Relaxed structures: BaAu2O2

One point defect at a time was put into BaAu2O2: O vacancy; Ba vacancy; Au vacancy. The perfect cell has 30 atoms. Its lattice was held, and the atoms relaxed.

BaAu2O2 (I41/amd), relaxed in r2SCAN+D3(BJ)-ATM:
{"group": "I4_1/amd", "origin": 2, "cell": {"a": 5.965, "c": 10.619}, "sites": [["Au", "8d", 0, 0, 0.5], ["Ba", "4a", 0, 0.25, 0.875], ["O", "8e", 0, 0.25, 0.1202]]}

A neutral O vacancy in BaAu2O2 (I41/amd), 30-atom cell, relaxed in r2SCAN:
29
Lattice="-3.0026 3.0026 5.3075 3.0026 -3.0026 5.3075 12.0104 6.0052 0" pbc="T T T"
Ba 3.053 0.182 2.606
O 2.916 2.989 2.649
O 0.113 -0.002 2.736
O 9.106 2.908 2.679
Ba 9.129 5.776 2.723
Au 4.453 3.039 3.99
Au 7.548 2.989 3.996
Au 1.344 3.097 3.962
Au 10.631 2.923 4.067
O 2.882 -0.009 5.304
Ba 5.975 0.047 5.29
O 5.999 3.068 5.307
O -0.147 3.296 5.304
Ba 12.164 5.638 5.277
O 9.012 5.976 5.337
Ba 6.089 6.111 5.317
O 11.986 2.947 5.539
Au 2.909 1.513 6.647
Au 8.994 1.492 6.636
Au 3.001 4.527 6.593
Au 2.992 -1.49 6.698
Au 9.039 4.469 6.702
Au 9.118 7.493 6.677
Ba 5.991 3.014 7.948
O 2.975 3.041 7.98
O 9.018 2.951 8.043
Au 10.79 5.929 8.368
Au 1.061 0.055 9.508
O 5.985 3.028 10.542

A neutral O vacancy in BaAu2O2 (I41/amd), 30-atom cell, relaxed in PBEsol:
29
Lattice="-2.9686 2.9686 5.2567 2.9686 -2.9686 5.2567 11.8743 5.9371 0" pbc="T T T"
Ba 3.012 0.163 2.587
O 9.02 2.88 2.633
O 2.887 2.955 2.606
O 0.103 0.009 2.738
Ba 9.026 5.73 2.699
Au 4.41 2.998 3.944
Au 1.327 3.056 3.913
Au 10.543 2.903 4.004
Au 7.481 2.954 3.954
O 2.85 -0.007 5.24
Ba 5.908 0.032 5.237
O 5.942 3.024 5.259
O -0.148 3.234 5.26
Ba 12.01 5.605 5.258
O 8.911 5.917 5.276
Ba 6.02 6.05 5.263
O 11.865 2.929 5.493
Au 2.974 4.47 6.522
Au 2.958 -1.464 6.645
Au 2.875 1.498 6.584
Au 8.901 1.468 6.557
Au 8.933 4.409 6.623
Au 9.011 7.419 6.621
O 2.934 3.01 7.918
Ba 5.929 2.973 7.859
O 8.909 2.906 7.969
Au 10.605 5.861 8.323
Au 1.013 0.047 9.45
O 5.945 2.985 10.414

A neutral O vacancy in BaAu2O2 (I41/amd), 30-atom cell, relaxed in r2SCAN+D3(BJ)-ATM:
29
Lattice="-2.9827 2.9827 5.3094 2.9827 -2.9827 5.3094 11.9309 5.9655 0" pbc="T T T"
Ba 3.025 0.173 2.62
O 2.903 2.986 2.64
O 0.09 0.006 2.744
O 9.056 2.892 2.668
Ba 9.054 5.755 2.713
Au 4.432 3.017 3.988
Au 7.51 2.962 3.996
Au 1.339 3.057 3.962
Au 10.581 2.921 4.056
O 2.872 -0.002 5.295
Ba 5.935 0.028 5.294
O 5.968 3.028 5.314
O -0.141 3.2 5.319
Ba 12.053 5.675 5.292
O 8.956 5.94 5.329
Ba 6.048 6.071 5.317
O 11.922 2.957 5.536
Au 8.942 1.477 6.633
Au 2.985 4.491 6.599
Au 2.964 -1.475 6.696
Au 2.894 1.504 6.654
Au 8.978 4.436 6.695
Au 9.043 7.45 6.679
Ba 5.959 2.99 7.947
O 8.96 2.927 8.047
O 2.953 3.019 7.999
Au 10.687 5.905 8.398
Au 1.047 0.036 9.515
O 5.958 2.999 10.537

A neutral Ba vacancy in BaAu2O2 (I41/amd), 30-atom cell, relaxed in r2SCAN:
{"group": "F222", "cell": {"a": 8.493, "b": 10.615, "c": 25.478}, "sites": [["Au", "16k", 0.1197, 0.1311, 0.8787], ["Au", "16k", 0.1256, 0.1181, 0.5424], ["Au", "16k", 0.1285, 0.1588, 0.2033], ["Ba", "4a", 0, 0, 0], ["Ba", "8g", 0, 0, 0.318], ["Ba", "8h", 0.25, 0.25, 0.0773], ["O", "8f", 0, 0.2469, 0.5], ["O", "8i", 0.25, 0.0383, 0.25], ["O", "16k", 0.0138, 0.2319, 0.348], ["O", "16k", 0.2454, 0.0048, 0.0852]]}

A neutral Ba vacancy in BaAu2O2 (I41/amd), 30-atom cell, relaxed in PBEsol:
{"group": "F222", "cell": {"a": 8.396, "b": 10.513, "c": 25.189}, "sites": [["Au", "16k", 0.1201, 0.1317, 0.8793], ["Au", "16k", 0.1256, 0.1171, 0.542], ["Au", "16k", 0.1276, 0.1589, 0.2032], ["Ba", "4a", 0, 0, 0], ["Ba", "8g", 0, 0, 0.3169], ["Ba", "8h", 0.25, 0.25, 0.0775], ["O", "8f", 0, 0.2481, 0.5], ["O", "8i", 0.25, 0.0368, 0.25], ["O", "16k", 0.0122, 0.2299, 0.3481], ["O", "16k", 0.2444, 0.0064, 0.0848]]}

A neutral Ba vacancy in BaAu2O2 (I41/amd), 30-atom cell, relaxed in r2SCAN+D3(BJ)-ATM:
{"group": "F222", "cell": {"a": 8.436, "b": 10.619, "c": 25.309}, "sites": [["Au", "16k", 0.1211, 0.1304, 0.3784], ["Au", "16k", 0.1249, 0.1182, 0.0425], ["Au", "16k", 0.1277, 0.1584, 0.7034], ["Ba", "4b", 0, 0, 0.5], ["Ba", "8g", 0, 0, 0.1816], ["Ba", "8h", 0.25, 0.25, 0.5774], ["O", "8f", 0, 0.2481, 0], ["O", "8i", 0.25, 0.0372, 0.75], ["O", "16k", 0.0121, 0.2317, 0.848], ["O", "16k", 0.2473, 0.0058, 0.5855]]}

A neutral Au vacancy in BaAu2O2 (I41/amd), 30-atom cell, relaxed in r2SCAN:
{"group": "P-1", "cell": {"a": 6.797, "b": 6.797, "c": 13.428, "alpha": 101.39, "beta": 101.39, "gamma": 102.68}, "sites": [["Au", "1b", 0, 0, 0.5], ["Au", "1c", 0, 0.5, 0], ["Au", "1e", 0.5, 0.5, 0], ["Au", "2i", 0.1229, 0.1216, 0.3214], ["Au", "2i", 0.31, 0.3166, 0.1642], ["Au", "2i", 0.3164, 0.8208, 0.1617], ["Au", "2i", 0.3749, 0.8606, 0.6628], ["Ba", "2i", 0.1812, 0.4248, 0.7349], ["Ba", "2i", 0.2172, 0.9752, 0.9142], ["Ba", "2i", 0.4017, 0.6646, 0.414], ["O", "2i", 0.0538, 0.8109, 0.0561], ["O", "2i", 0.0994, 0.3565, 0.2501], ["O", "2i", 0.1358, 0.8845, 0.3897], ["O", "2i", 0.3427, 0.5641, 0.5917], ["O", "2i", 0.4135, 0.1637, 0.7369], ["O", "2i", 0.4759, 0.7221, 0.9201]]}

A neutral Au vacancy in BaAu2O2 (I41/amd), 30-atom cell, relaxed in PBEsol:
{"group": "P-1", "cell": {"a": 6.727, "b": 6.727, "c": 13.276, "alpha": 101.38, "beta": 101.38, "gamma": 102.78}, "sites": [["Au", "1b", 0, 0, 0.5], ["Au", "1c", 0, 0.5, 0], ["Au", "1e", 0.5, 0.5, 0], ["Au", "2i", 0.126, 0.1193, 0.3216], ["Au", "2i", 0.3119, 0.3154, 0.1646], ["Au", "2i", 0.3178, 0.8201, 0.1612], ["Au", "2i", 0.3735, 0.8624, 0.663], ["Ba", "2i", 0.1805, 0.4281, 0.7357], ["Ba", "2i", 0.2172, 0.9777, 0.9132], ["Ba", "2i", 0.4057, 0.6663, 0.4144], ["O", "2i", 0.055, 0.8131, 0.0549], ["O", "2i", 0.1022, 0.3579, 0.2517], ["O", "2i", 0.1363, 0.8799, 0.3898], ["O", "2i", 0.3427, 0.5645, 0.5918], ["O", "2i", 0.4108, 0.1668, 0.7372], ["O", "2i", 0.4737, 0.7244, 0.9206]]}

A neutral Au vacancy in BaAu2O2 (I41/amd), 30-atom cell, relaxed in r2SCAN+D3(BJ)-ATM:
{"group": "P-1", "cell": {"a": 6.781, "b": 6.781, "c": 13.339, "alpha": 101.34, "beta": 101.34, "gamma": 103.07}, "sites": [["Au", "1b", 0, 0, 0.5], ["Au", "1c", 0, 0.5, 0], ["Au", "1e", 0.5, 0.5, 0], ["Au", "2i", 0.1342, 0.1333, 0.325], ["Au", "2i", 0.316, 0.3213, 0.1654], ["Au", "2i", 0.3226, 0.8239, 0.1625], ["Au", "2i", 0.3631, 0.853, 0.6633], ["Ba", "2i", 0.1676, 0.4149, 0.7343], ["Ba", "2i", 0.2153, 0.9723, 0.9137], ["Ba", "2i", 0.4185, 0.6763, 0.4173], ["O", "2i", 0.0519, 0.81, 0.0609], ["O", "2i", 0.1073, 0.366, 0.2523], ["O", "2i", 0.1549, 0.8986, 0.3951], ["O", "2i", 0.335, 0.5578, 0.5904], ["O", "2i", 0.3994, 0.1554, 0.7401], ["O", "2i", 0.4716, 0.7219, 0.9198]]}
